Relaxed surfaces of HgCdSeS (R3m)

Miller indices refer to the conventional cell with roughly a = 4.3 Å, c = 21.1 Å. A slab's termination, or an adsorbate's site, needn't be the most stable one. Unless it was free, the lattice is the bulk crystal's, which may come from another functional.

A (11-20) slab (7 Cd, 7 Hg, 7 S and 7 Se atoms), relaxed in r2SCAN+rVV10:
28
Lattice="7.3434 0 0 2.4478 6.9258 0 0 0 27.0991" pbc="T T F"
Se 4.915 5.941 6.814
S 7.321 2.617 7.187
Hg 0.339 0.222 7.613
Cd 5.113 3.554 7.816
Hg 6.048 6.815 9.009
Cd 8.506 3.292 9.308
Se 8.529 5.939 9.3
S 3.574 2.447 9.416
Se 4.888 5.898 11.317
S 7.283 2.525 11.442
Cd 4.83 3.242 11.514
Hg 2.44 6.896 11.458
S 3.578 2.435 13.55
Cd 1.168 3.262 13.55
Se 8.524 5.91 13.55
Hg 6.009 6.77 13.55
Cd 4.83 3.242 15.585
Hg 2.44 6.896 15.641
S 7.283 2.525 15.657
Se 4.888 5.898 15.783
S 3.574 2.447 17.683
Cd 8.506 3.292 17.791
Se 8.529 5.939 17.799
Hg 6.048 6.815 18.09
Cd 5.113 3.554 19.283
Hg 0.339 0.222 19.486
S 7.321 2.617 19.912
Se 4.915 5.941 20.286

A (01-18) slab (7 Cd, 7 Hg, 7 S and 7 Se atoms), relaxed in r2SCAN+rVV10 with the first 12 atoms held:
28
Lattice="4.2397 0 0 0 11.9931 0 0 0 27.2426" pbc="T T F"
Cd 0 11.899 11.431
Se 2.12 4.434 11.474
S 2.12 10.472 11.533
Hg 0 6.002 11.571
Se 0 1.436 13.595
Cd 2.12 8.901 13.551
Hg 2.12 3.004 13.692
S 0 7.475 13.654
Cd 0 5.904 15.671
Se 2.12 10.432 15.715
Hg 0 0.007 15.812
S 2.12 4.477 15.774
Se 2.12 10.426 6.95
S 2.12 4.343 7.217
Hg 0 11.666 7.738
Cd 0 5.475 7.823
Cd 2.12 2.909 9.271
Hg 2.12 9.173 9.275
S 0 1.488 9.443
Se 0 7.547 9.395
S 0 1.596 17.799
Se 0 7.455 17.839
Cd 2.12 3.02 17.895
Hg 2.12 9.065 18.072
Cd 0 11.676 19.397
Hg 0 5.47 19.502
S 2.12 10.587 20.067
Se 2.12 4.196 20.254

A (02-21) slab (7 Cd, 7 Hg, 7 S and 7 Se atoms), relaxed in r2SCAN+rVV10 with the first 12 atoms held:
28
Lattice="4.2397 0 0 -2.1199 13.9056 0 0 0 26.5063" pbc="T T F"
Cd 2.12 9.856 10.847
Se 2.12 12.496 11.081
Hg 0 6.47 11.777
S 0 9.011 12.001
Cd 2.12 2.741 12.676
Se 2.12 5.381 12.909
Hg 2.12 13.261 13.606
S 0 1.896 13.83
Cd 0 9.532 14.505
Se 0 12.173 14.738
Hg 2.12 6.147 15.434
S 2.12 8.687 15.659
Se -0.202 12.935 7.114
Cd 1.883 11.525 7.557
S 2.547 9.255 8.364
Hg 0.972 7.499 8.583
Se -0.659 5.724 9.108
Cd 0.218 3.37 9.698
Hg 0.003 13.31 9.718
S 2.28 2.136 10.162
Cd 0.01 1.942 16.413
Se -0.003 4.839 16.43
S 2.129 1.571 17.537
Hg 0 12.926 17.529
Hg 0.003 6.599 18.14
Cd 2.125 9.525 18.212
Se 2.12 12.026 18.706
S 0.005 8.546 19.362

A (01-15) slab (6 Cd, 6 Hg, 6 S and 6 Se atoms), relaxed in r2SCAN+rVV10 with the first 11 atoms held:
24
Lattice="4.2397 0 0 2.1199 9.242 0 0 0 29.8926" pbc="T T F"
Hg 4.24 8.761 11.431
Se 2.12 7.213 11.697
Cd 4.24 2.795 12.693
S 2.12 1.43 13.12
Hg 2.12 6.33 14.183
Se 4.24 4.781 14.448
Cd 2.12 0.364 15.445
S 2.12 8.241 15.872
Hg 4.24 3.898 16.934
Se 2.12 2.35 17.2
Cd 2.12 7.175 18.196
S 2.12 5.91 7.507
Cd 4.24 7.12 7.808
Se 2.12 0.343 8.694
Hg 4.24 1.761 9.148
Cd 2.12 5.241 9.946
S 4.24 3.871 10.374
S 4.24 5.838 18.572
Se 4.24 0.034 19.801
Hg 2.12 1.678 19.913
Cd 4.24 4.821 21.025
S 2.12 3.537 21.436
Hg 2.12 7.73 21.879
Se 4.24 6.716 22.912

A (10-14) slab (10 Cd, 10 Hg, 10 S and 10 Se atoms), relaxed in r2SCAN+rVV10 with the first 20 atoms held:
40
Lattice="8.4794 0 0 0 8.4814 0 0 0 29.4707" pbc="T T F"
S 0 6.323 11.714
S 4.24 6.323 11.714
Se 0 2.023 11.756
Se 4.24 2.023 11.756
Hg 0 4.24 13.187
Hg 4.24 4.24 13.187
Cd 0 8.34 13.286
Cd 4.24 8.34 13.286
S 2.12 8.442 14.713
S 6.36 8.442 14.713
Se 2.12 4.143 14.754
Se 6.36 4.143 14.754
Hg 2.12 6.36 16.185
Hg 6.36 6.36 16.185
Cd 2.12 1.978 16.284
Cd 6.36 1.978 16.284
S 0 2.08 17.711
S 4.24 2.08 17.711
Se 0 6.262 17.753
Se 4.24 6.262 17.753
Hg 0 8.322 8.41
Cd 4.24 4.198 8.616
Se 2.44 8.342 8.577
Se 6.039 8.342 8.577
S 1.904 4.216 8.757
S 6.576 4.216 8.756
Hg 2.105 2.034 10.144
Hg 6.375 2.034 10.144
Cd 2.108 6.274 10.281
Cd 6.371 6.273 10.282
Hg 0.008 8.478 19.244
Hg 4.217 8.479 19.244
Cd 0.012 4.086 19.27
Cd 4.232 4.087 19.269
S 2.122 4.007 20.716
S 6.362 4.329 20.711
Se 2.114 0.332 20.894
Cd 2.119 6.356 20.854
Se 6.353 8.065 20.891
Hg 6.357 2.014 21.007
